Relaxed surfaces of GePbSn2Te4 (Cm)

Miller indices refer to the conventional cell with roughly a = 12.6 Å, b = 8.8 Å, c = 4.5 Å, beta = 91.3°. A slab's termination, or an adsorbate's site, needn't be the most stable one. Unless it was free, the lattice is the bulk crystal's, which may come from another functional.

A (100) slab (2 Ge, 2 Pb, 4 Sn and 8 Te atoms), relaxed in r2SCAN+rVV10 with the first 8 atoms held:
16
Lattice="4.4913 0 0 0 8.8613 0 0 0 23.9592" pbc="T T F"
Ge 4.196 0 10.288
Pb 4.318 4.431 10.338
Te 2.251 2.081 10.445
Te 2.251 6.78 10.445
Te 0.049 0 13.52
Sn 2.166 2.199 13.514
Sn 2.166 6.662 13.514
Te 0.052 4.431 13.715
Te 0.006 4.431 7.25
Te 4.465 0 7.457
Sn 2.013 2.208 7.467
Sn 2.013 6.653 7.467
Ge 4.167 4.431 16.466
Pb 4.328 0 16.571
Te 2.317 2.341 16.584
Te 2.317 6.52 16.584

A (010) slab (6 Ge, 6 Pb, 12 Sn and 24 Te atoms), relaxed in r2SCAN+rVV10:
48
Lattice="8.9826 0 0 0.2571 12.6088 0 0 0 27.7441" pbc="T T F"
Sn 6.676 2.784 7.484
Sn 2.4 9.755 7.451
Te 2.413 12.595 7.469
Te 6.913 12.578 7.502
Ge 4.616 12.429 9.312
Ge 9.146 12.432 9.315
Te 4.652 9.569 9.403
Te 9.127 9.575 9.4
Te 4.446 3.099 9.471
Te 8.937 3.094 9.458
Pb 4.51 6.15 9.649
Pb 8.985 6.152 9.665
Sn 2.381 9.507 11.521
Sn 6.701 2.949 11.562
Te 2.429 12.603 11.574
Te 6.92 12.576 11.553
Sn 2.196 2.915 11.665
Te 2.298 6.299 11.74
Te 6.778 6.299 11.778
Sn 6.867 9.515 11.775
Te 4.418 3.269 13.872
Te 8.931 3.266 13.872
Ge 4.322 5.969 13.872
Ge 8.803 5.973 13.872
Te 4.631 9.327 13.872
Te 9.119 9.311 13.872
Pb 4.655 12.427 13.872
Pb 9.12 12.418 13.872
Te 2.298 6.299 16.004
Te 6.778 6.299 15.966
Sn 6.867 9.515 15.97
Sn 2.196 2.915 16.08
Sn 6.701 2.949 16.182
Sn 2.381 9.507 16.223
Te 2.429 12.603 16.17
Te 6.92 12.576 16.192
Pb 4.51 6.15 18.095
Pb 8.985 6.152 18.079
Te 4.446 3.099 18.274
Te 8.937 3.094 18.286
Te 4.652 9.569 18.341
Te 9.127 9.575 18.344
Ge 4.616 12.429 18.432
Ge 9.146 12.432 18.429
Te 6.913 12.578 20.242
Sn 6.676 2.784 20.26
Sn 2.4 9.755 20.293
Te 2.413 12.595 20.275

A (100) slab (2 Ge, 2 Pb, 4 Sn and 8 Te atoms), relaxed in r2SCAN+rVV10 with the first 8 atoms held:
16
Lattice="4.4913 0 0 0 8.8613 0 0 0 24.1513" pbc="T T F"
Te 0.049 0 10.442
Sn 2.166 2.199 10.437
Sn 2.166 6.662 10.437
Te 0.052 4.431 10.637
Ge 4.325 4.431 13.514
Pb 4.447 0 13.565
Te 2.379 2.35 13.671
Te 2.379 6.512 13.671
Te 2.356 2.078 7.399
Te 2.356 6.783 7.399
Ge 4.21 0 7.639
Pb 4.364 4.431 7.553
Te 0.109 4.431 16.462
Sn 2.118 2.236 16.632
Sn 2.118 6.625 16.632
Te 0.13 0 16.695

A (021) slab (4 Ge, 4 Pb, 8 Sn and 16 Te atoms), relaxed in r2SCAN+rVV10 with the first 16 atoms held:
32
Lattice="8.8549 0 0 0.0046 8.9844 0 0 0 24.1859" pbc="T T F"
Pb 0.001 0.052 10.449
Ge 4.455 4.642 10.364
Sn 4.439 0.028 10.48
Sn 8.853 4.504 10.457
Te 6.566 6.557 10.477
Te 6.587 2.196 10.559
Te 2.299 6.55 10.559
Te 2.271 2.198 10.668
Ge 2.242 2.334 13.518
Sn 6.64 2.196 13.611
Te 4.354 4.249 13.631
Sn 2.231 6.704 13.634
Pb 6.648 6.728 13.603
Te 0.086 4.242 13.712
Te 4.378 8.872 13.713
Te 0.063 8.874 13.822
Te 8.806 4.413 7.422
Te 4.517 8.764 7.434
Te 8.759 8.755 7.369
Te 4.481 4.441 7.55
Pb 2.221 2.355 7.596
Sn 6.64 2.357 7.581
Sn 2.209 6.793 7.574
Ge 6.627 6.93 7.679
Te 2.157 2.025 16.502
Ge 0.058 0.203 16.557
Sn 4.427 0.062 16.667
Te 6.735 2.01 16.676
Sn 0.015 4.593 16.682
Pb 4.447 4.558 16.685
Te 2.179 6.636 16.689
Te 6.698 6.619 16.737

A (11-1) slab (3 Ge, 3 Pb, 6 Sn and 12 Te atoms), relaxed in r2SCAN+rVV10 with the first 8 atoms held:
24
Lattice="7.7067 0 0 2.5373 8.4836 0 0 0 24.8548" pbc="T T F"
Te 7.742 6.985 11.048
Te 6.487 2.622 11.145
Sn 3.91 1.13 11.902
Pb 5.189 5.38 11.864
Te 3.711 8.217 12.948
Te 2.423 3.814 13.025
Ge 7.78 2.266 13.664
Sn 8.976 6.56 13.807
Te 7.988 4.579 7.236
Te 6.831 0.243 7.343
Sn 6.962 7.194 8.125
Pb 5.624 2.914 8.155
Te 3.894 5.843 9.128
Te 2.594 1.476 9.236
Sn 1.494 4.203 9.846
Ge 2.858 8.371 9.767
Te 5.063 0.846 14.914
Te 6.335 4.985 14.958
Sn 3.74 3.481 15.652
Pb 4.987 7.761 15.654
Te 0.993 2.089 16.834
Te 2.198 6.198 16.918
Ge 7.645 4.598 17.355
Sn 6.322 0.453 17.523
